Relaxed surfaces of ZnAl2Se4 (I-4)

Miller indices refer to the conventional cell with roughly a = 5.5 Å, c = 10.9 Å. A slab's termination, or an adsorbate's site, needn't be the most stable one. Unless it was free, the lattice is the bulk crystal's, which may come from another functional.

A (101) slab (6 Al, 12 Se and 3 Zn atoms), relaxed in r2SCAN+rVV10 with the first 7 atoms held:
21
Lattice="5.5365 0 0 -2.7682 6.0905 0 0 0 27.5176" pbc="T T F"
Se 1.407 5.516 11.902
Zn 2.768 3.574 12.549
Se 1.309 1.677 13.11
Al 0 5.99 13.782
Se -1.407 4.189 14.502
Al 0 2.316 15.015
Se 4.228 0.398 15.616
Se 4.117 1.948 6.882
Zn 5.198 0.286 8.08
Se 1.316 4.226 8.164
Al 2.845 2.44 8.73
Se 1.448 0.663 9.646
Al -0.018 4.798 10.05
Se 4.201 2.927 10.71
Se 1.375 2.986 16.894
Zn 2.793 1.11 17.43
Se -1.342 5.201 18.03
Al 0.038 3.365 18.828
Se 4.091 1.602 19.534
Al 2.419 5.617 19.454
Se 1.386 3.971 20.669

A (101) slab (6 Al, 12 Se and 3 Zn atoms), relaxed in r2SCAN+rVV10 with the first 9 atoms held:
21
Lattice="5.5365 0 0 -2.7682 6.0905 0 0 0 28.1744" pbc="T T F"
Zn 2.768 3.574 11.341
Se 1.309 1.677 11.902
Al 0 5.99 12.574
Se -1.407 4.189 13.294
Al 0 2.316 13.807
Se 4.228 0.398 14.408
Se 1.407 2.999 15.625
Zn 2.768 1.058 16.273
Se -1.46 5.251 16.833
Se 1.363 4.232 7.005
Se 1.317 0.509 8.106
Al 2.395 2.519 8.117
Al -0.012 4.886 8.789
Se -1.282 2.905 9.535
Se 1.39 5.499 10.724
Al -0.012 3.436 17.449
Se 4.093 1.678 18.263
Al 2.809 5.94 18.752
Se 1.482 3.945 19.324
Zn -0.082 5.353 20.213
Se 0.928 0.464 20.855

A (103) slab (8 Al, 16 Se and 4 Zn atoms), relaxed in r2SCAN+rVV10 with the first 12 atoms held:
28
Lattice="5.5365 0 0 -2.7682 9.9196 0 0 0 25.3728" pbc="T T F"
Al 2.768 3.616 10.43
Se 1.361 5.497 10.916
Al 2.768 7.417 11.187
Se 1.309 9.294 11.487
Zn 0 1.299 11.944
Se 4.175 3.306 12.347
Se -1.309 6.938 13.026
Al 0 8.901 13.458
Se 1.361 0.862 13.944
Al 2.768 2.782 14.215
Se 1.309 4.659 14.515
Zn 2.768 6.583 14.972
Se 1.251 6.382 6.792
Se 4.429 0.335 7.124
Al 2.361 8.109 7.747
Se 4.072 3.956 8.411
Al -0.26 1.942 8.514
Zn 0.103 5.901 8.82
Se -1.394 7.919 9.292
Se 1.523 1.584 9.983
Se 1.434 8.631 15.353
Se 4.218 2.321 16.034
Al 0.055 4.272 16.593
Se -1.435 6.187 16.99
Al -0.278 8.237 16.958
Zn 2.366 2.05 17.653
Se -1.125 9.815 18.304
Se 1.25 3.918 18.508
